Relaxed point defects in Nd3TiSb5 (P63/mcm)

Each is one defect in a periodic cell, named by the atoms that it adds and removes. Nearby atoms may have rearranged, and its site needn't be the most stable one. Unless it was free, the lattice is the bulk crystal's, which may come from another functional.

One Ti vacancy (Nd18Sb30Ti5), relaxed in r2SCAN+rVV10:
53
Lattice="-9.427 0 0 4.7135 -8.164 0 0 0 18.6141" pbc="T T T"
Sb 0 -5.443 0
Sb -4.714 -2.721 0
Sb -3.548 -6.146 1.526
Nd 2.926 -5.067 1.529
Nd -1.788 -3.097 1.529
Sb 1.165 -2.018 1.526
Nd -5.851 0 1.529
Sb -2.33 0 1.526
Sb 0 -5.443 3.086
Sb -4.714 -2.721 3.086
Ti 0 0 3.051
Nd -2.909 -5.039 4.623
Nd 1.804 -3.125 4.623
Nd -3.608 0 4.623
Sb 3.531 -6.116 4.651
Sb -1.183 -2.048 4.651
Sb -7.062 0 4.651
Sb 0 -5.443 6.202
Sb -4.714 -2.721 6.202
Ti 0 0 6.24
Nd 2.91 -5.04 7.746
Nd -1.804 -3.124 7.746
Nd -5.819 0 7.746
Sb -3.525 -6.105 7.758
Sb 1.189 -2.059 7.758
Sb -2.378 0 7.758
Sb 0 -5.443 9.307
Sb -4.714 -2.721 9.307
Ti 0 0 9.307
Sb 3.525 -6.105 10.856
Nd -2.91 -5.04 10.868
Nd 1.804 -3.124 10.868
Sb -1.189 -2.059 10.856
Sb -7.049 0 10.856
Nd -3.608 0 10.868
Sb 0 -5.443 12.412
Sb -4.714 -2.721 12.412
Ti 0 0 12.375
Sb -3.531 -6.116 13.964
Nd 2.909 -5.039 13.992
Nd -1.804 -3.125 13.992
Sb 1.183 -2.048 13.964
Nd -5.819 0 13.992
Sb -2.365 0 13.964
Sb 0 -5.443 15.528
Sb -4.714 -2.721 15.528
Ti 0 0 15.563
Sb 3.548 -6.146 17.088
Nd -2.926 -5.067 17.085
Nd 1.788 -3.097 17.085
Sb -1.165 -2.018 17.088
Sb -7.097 0 17.088
Nd -3.576 0 17.085
